Relaxed structures from a DFT study of a vacancy of Si next to interstitial H in SiC (P63mc); 4H polytype

They can include metastable forms, forms that only their symmetry keeps from distorting, and reference structures, such as a clean host or a free molecule. Many lattices were held, and may come from another functional. Learned potentials proposed many of the starting structures, and made any amorphous part.

A supercell with the defect (48 C, 1 H and 47 Si atoms, charge -2, net moment 1 μB), relaxed in r2SCAN:
96
Lattice="9.2337 5.3311 0 -9.2337 5.3311 0 0 5.3311 10.0772" pbc="T T T"
Si -1.532 2.67 0
Si 1.538 2.67 0.004
Si -6.156 5.342 0.011
Si -3.07 5.346 0.005
Si 1.544 7.999 0
C -1.538 2.665 1.894
C 1.538 2.661 1.893
C -6.161 5.328 1.898
C -3.075 5.33 1.894
C 0 5.33 1.89
C 3.079 5.327 1.888
C 6.153 5.326 1.887
C -1.541 7.993 1.888
C 1.541 7.992 1.894
C 4.618 7.995 1.888
C -0.001 10.658 1.891
C -4.627 7.984 2.026
Si 0.005 1.774 2.518
Si -4.615 4.446 2.516
Si -1.542 4.445 2.521
Si 1.545 4.436 2.515
Si 4.62 4.388 2.499
Si -6.118 7.127 2.514
Si -3.119 7.133 2.5
Si -0.01 7.11 2.514
Si 3.082 7.099 2.517
Si 6.155 7.095 2.513
Si -1.548 9.764 2.511
Si 1.541 9.772 2.519
C -1.536 4.438 4.416
C 1.54 4.438 4.414
C -6.178 7.095 4.432
C -3.058 7.098 4.424
C 0.002 7.102 4.413
C 3.078 7.11 4.412
C 6.156 7.11 4.411
C -4.616 9.794 4.424
C -1.539 9.769 4.413
C 1.535 9.767 4.415
C 4.617 9.775 4.414
C -0.001 12.433 4.412
Si -3.075 5.338 5.042
Si 0 5.327 5.042
Si 3.082 5.332 5.038
Si -7.695 7.989 5.045
Si -4.616 7.997 5.006
Si -1.542 7.989 5.042
Si 1.537 7.993 5.036
Si 4.618 7.999 5.045
Si 7.695 7.992 5.039
Si -3.081 10.664 5.037
Si -0.003 10.659 5.038
Si 3.072 10.666 5.042
C -0.006 5.33 6.931
C -4.617 8.001 6.919
C -1.536 7.998 6.931
C 1.535 7.995 6.92
C 4.618 8 6.931
C -6.165 10.665 6.92
C -3.068 10.664 6.917
C 0.003 10.661 6.928
C 3.076 10.661 6.923
C 6.149 10.664 6.916
C -1.535 13.319 6.911
C 1.535 13.333 6.932
Si -1.551 6.216 7.569
Si 1.537 6.221 7.561
Si -6.154 8.891 7.559
Si -3.079 8.89 7.559
Si 0 8.886 7.562
Si 3.079 8.886 7.558
Si 6.169 8.89 7.602
Si -4.613 11.554 7.557
Si -1.54 11.556 7.559
Si 1.541 11.555 7.559
Si 4.618 11.552 7.554
Si -0.01 14.213 7.572
C 3.004 8.927 9.422
C 6.293 8.957 9.385
C -4.613 11.361 9.384
C 4.619 11.554 9.45
C -1.535 6.242 9.461
C 1.535 6.224 9.456
C -6.154 8.881 9.456
C -3.063 8.88 9.456
C 0.001 8.894 9.457
C -1.53 11.555 9.452
C 1.54 11.56 9.454
C 0.025 14.21 9.464
H 3.905 8.435 9.817
Si -4.607 7.996 10.07
Si 6.158 10.616 10.06
Si 0.002 10.67 10.074
Si 3.08 10.666 10.073
Si 9.228 10.658 10.072
Si -1.574 13.351 10.06

A supercell with the defect (48 C, 1 H and 47 Si atoms, charge -2, net moment 1 μB), relaxed in HSE06:
96
Lattice="9.2337 5.3311 0 -9.2337 5.3311 0 0 5.3311 10.0772" pbc="T T T"
Si -1.531 2.671 0
Si 1.537 2.671 0.004
Si -6.162 5.337 0.013
Si -3.063 5.343 0.007
Si 1.545 7.999 0
C -1.537 2.666 1.894
C 1.537 2.662 1.894
C -6.161 5.328 1.899
C -3.074 5.331 1.895
C 0.001 5.33 1.891
C 3.08 5.328 1.889
C 6.154 5.327 1.887
C -1.541 7.994 1.888
C 1.541 7.992 1.895
C 4.619 7.995 1.889
C -0.001 10.659 1.891
C -4.627 7.983 2.027
Si 0.005 1.774 2.519
Si -4.615 4.446 2.516
Si -1.541 4.445 2.522
Si 1.545 4.437 2.515
Si 4.62 4.388 2.499
Si -6.119 7.127 2.516
Si -3.118 7.133 2.502
Si -0.01 7.11 2.514
Si 3.082 7.099 2.517
Si 6.156 7.095 2.513
Si -1.548 9.764 2.511
Si 1.54 9.772 2.52
C -1.536 4.438 4.416
C 1.54 4.438 4.414
C -6.179 7.094 4.433
C -3.057 7.097 4.424
C 0.002 7.102 4.414
C 3.078 7.11 4.413
C 6.156 7.11 4.41
C -4.616 9.795 4.424
C -1.538 9.769 4.413
C 1.535 9.767 4.416
C 4.616 9.775 4.414
C -0.001 12.434 4.412
Si -3.075 5.338 5.043
Si 0 5.327 5.042
Si 3.082 5.332 5.037
Si -7.696 7.989 5.045
Si -4.616 7.997 5.002
Si -1.541 7.989 5.042
Si 1.537 7.993 5.036
Si 4.618 7.999 5.045
Si 7.695 7.992 5.039
Si -3.08 10.664 5.035
Si -0.003 10.659 5.038
Si 3.072 10.666 5.042
C -0.006 5.33 6.932
C -4.617 8.001 6.917
C -1.536 7.998 6.931
C 1.534 7.995 6.92
C 4.618 8 6.931
C -6.166 10.665 6.919
C -3.068 10.664 6.917
C 0.002 10.662 6.928
C 3.076 10.662 6.923
C 6.149 10.664 6.916
C -1.536 13.319 6.911
C 1.534 13.333 6.933
Si -4.614 11.554 7.549
Si -1.552 6.216 7.57
Si 1.536 6.221 7.561
Si -6.154 8.891 7.558
Si -3.079 8.89 7.557
Si -0.001 8.887 7.562
Si 3.078 8.887 7.557
Si 6.171 8.892 7.605
Si -1.541 11.557 7.559
Si 1.541 11.555 7.559
Si 4.618 11.553 7.554
Si -0.012 14.214 7.574
C 3.004 8.926 9.422
C 6.293 8.958 9.385
C -4.614 11.351 9.381
C 4.62 11.555 9.45
C -1.534 6.246 9.462
C 1.535 6.225 9.457
C -6.152 8.88 9.456
C -3.063 8.882 9.455
C 0.001 8.896 9.457
C -1.53 11.557 9.452
C 1.54 11.561 9.454
C 0.027 14.211 9.465
H 3.91 8.442 9.819
Si -4.607 7.996 10.07
Si 6.161 10.616 10.057
Si 0.003 10.671 10.073
Si 3.081 10.666 10.072
Si 9.227 10.658 10.071
Si -1.574 13.355 10.059

A supercell with the defect (48 C, 1 H and 47 Si atoms, charge -2, net moment 1 μB), relaxed in PBEsol:
96
Lattice="9.2337 5.3311 0 -9.2337 5.3311 0 0 5.3311 10.0772" pbc="T T T"
Si -1.534 2.666 0
Si 1.54 2.667 0.004
Si -6.141 5.354 0.002
Si 1.544 7.996 0
C -1.538 2.663 1.894
C 1.537 2.66 1.893
C -6.162 5.33 1.895
C -3.075 5.33 1.891
C 0 5.328 1.891
C 3.078 5.328 1.891
C 6.15 5.327 1.89
C -1.542 7.991 1.889
C 1.539 7.991 1.894
C 4.617 7.996 1.888
C -0.003 10.657 1.89
C -4.627 7.99 2.013
Si 0.004 1.773 2.518
Si -4.617 4.449 2.514
Si -1.544 4.444 2.519
Si 1.544 4.435 2.517
Si 4.616 4.392 2.505
Si -6.12 7.126 2.512
Si -3.121 7.13 2.499
Si -0.009 7.108 2.516
Si 3.08 7.1 2.517
Si 6.154 7.097 2.514
Si -1.549 9.763 2.513
Si 1.542 9.773 2.517
C -1.536 4.437 4.414
C 1.54 4.437 4.414
C -6.179 7.094 4.429
C -3.059 7.097 4.421
C 0.002 7.101 4.414
C 3.077 7.11 4.411
C 6.155 7.11 4.409
C -4.617 9.797 4.424
C -1.539 9.768 4.412
C 1.535 9.767 4.414
C 4.616 9.775 4.412
C -0.001 12.432 4.411
Si -3.077 5.337 5.039
Si 0 5.326 5.042
Si 3.081 5.334 5.04
Si -7.695 7.988 5.045
Si -4.618 7.998 5.001
Si -1.542 7.989 5.042
Si 1.537 7.993 5.037
Si 4.616 7.999 5.042
Si 7.695 7.991 5.036
Si -3.081 10.665 5.038
Si -0.003 10.658 5.038
Si 3.072 10.665 5.041
C -0.007 5.328 6.931
C -4.618 8.001 6.916
C -1.538 7.996 6.932
C 1.535 7.995 6.921
C 4.616 7.996 6.925
C -6.166 10.667 6.92
C -3.067 10.665 6.916
C 0.003 10.659 6.928
C 3.076 10.659 6.924
C 6.148 10.66 6.917
C -1.536 13.318 6.911
C 1.535 13.332 6.933
Si -1.553 6.214 7.567
Si 1.537 6.22 7.562
Si -6.153 8.895 7.56
Si -3.081 8.892 7.56
Si -0.001 8.884 7.562
Si 3.08 8.883 7.561
Si 6.162 8.882 7.582
Si -4.612 11.551 7.572
Si -1.541 11.552 7.558
Si 1.541 11.553 7.559
Si 4.616 11.554 7.554
Si -0.011 14.212 7.57
C 3.018 8.919 9.429
C 6.29 8.951 9.384
C -4.609 11.397 9.39
C -1.54 6.23 9.46
C 1.533 6.221 9.456
C -6.158 8.884 9.456
C -3.061 8.878 9.457
C 0.001 8.887 9.457
C -1.53 11.549 9.451
C 1.539 11.555 9.454
C 4.616 11.556 9.451
C 0.019 14.207 9.463
H 3.921 8.408 9.843
Si -4.61 8.002 10.069
Si 6.146 10.627 10.07
Si -3.085 10.681 10.073
Si 0.002 10.664 10.075
Si 3.079 10.662 10.076
Si -1.564 13.335 10.068
Si -0.004 15.986 10.072

A supercell with the defect (48 C, 1 H and 47 Si atoms, charge -2, net moment 1 μB), relaxed in RPBE:
96
Lattice="9.2337 5.3311 0 -9.2337 5.3311 0 0 5.3311 10.0772" pbc="T T T"
Si -1.534 2.666 0
Si 1.54 2.667 0.004
Si -6.14 5.354 0.003
Si 1.544 7.997 0
C -1.538 2.663 1.894
C 1.538 2.66 1.894
C -6.161 5.33 1.895
C -3.075 5.33 1.892
C 0 5.328 1.891
C 3.079 5.328 1.891
C 6.151 5.326 1.89
C -1.542 7.991 1.889
C 1.539 7.991 1.894
C 4.617 7.996 1.888
C -0.003 10.657 1.891
C -4.627 7.989 2.006
Si 0.005 1.773 2.519
Si -4.616 4.449 2.514
Si -1.544 4.444 2.519
Si 1.545 4.435 2.517
Si 4.617 4.389 2.504
Si -6.117 7.127 2.512
Si -3.122 7.131 2.499
Si -0.01 7.108 2.516
Si 3.081 7.1 2.518
Si 6.154 7.096 2.514
Si -1.549 9.763 2.513
Si 1.542 9.773 2.517
C -1.536 4.437 4.415
C 1.54 4.437 4.414
C -6.178 7.094 4.429
C -3.059 7.096 4.421
C 0.002 7.102 4.414
C 3.078 7.11 4.412
C 6.156 7.11 4.409
C -4.617 9.797 4.424
C -1.539 9.768 4.412
C 1.535 9.767 4.414
C 4.616 9.775 4.412
C -0.001 12.433 4.412
Si -3.076 5.336 5.04
Si 0 5.326 5.041
Si 3.082 5.333 5.04
Si -7.695 7.988 5.045
Si -4.617 7.998 5.001
Si -1.542 7.988 5.042
Si 1.537 7.993 5.036
Si 4.617 7.999 5.042
Si 7.695 7.991 5.036
Si -3.081 10.665 5.038
Si -0.003 10.658 5.038
Si 3.072 10.665 5.041
C -0.006 5.329 6.931
C -4.618 8.001 6.916
C -1.538 7.996 6.932
C 1.535 7.995 6.921
C 4.617 7.997 6.927
C -6.165 10.667 6.921
C -3.067 10.665 6.917
C 0.003 10.66 6.928
C 3.076 10.66 6.924
C 6.148 10.66 6.917
C -1.536 13.318 6.912
C 1.535 13.333 6.933
Si -1.552 6.214 7.567
Si 1.537 6.22 7.562
Si -6.153 8.894 7.561
Si -3.081 8.892 7.56
Si -0.001 8.884 7.562
Si 3.08 8.883 7.56
Si 6.163 8.883 7.587
Si -4.611 11.552 7.572
Si -1.54 11.553 7.559
Si 1.541 11.553 7.559
Si 4.616 11.554 7.554
Si -0.011 14.212 7.571
C 3.019 8.918 9.43
C 6.281 8.946 9.388
C -4.608 11.403 9.392
C -1.54 6.23 9.46
C 1.534 6.222 9.456
C -6.157 8.885 9.456
C -3.062 8.879 9.457
C 0.001 8.888 9.457
C -1.53 11.55 9.452
C 1.54 11.555 9.454
C 4.617 11.555 9.451
C 0.018 14.207 9.463
H 3.914 8.413 9.835
Si -4.61 8.001 10.069
Si 6.147 10.623 10.069
Si -3.083 10.682 10.074
Si 0.001 10.665 10.075
Si 3.079 10.663 10.076
Si -1.567 13.337 10.067
Si -0.004 15.986 10.072
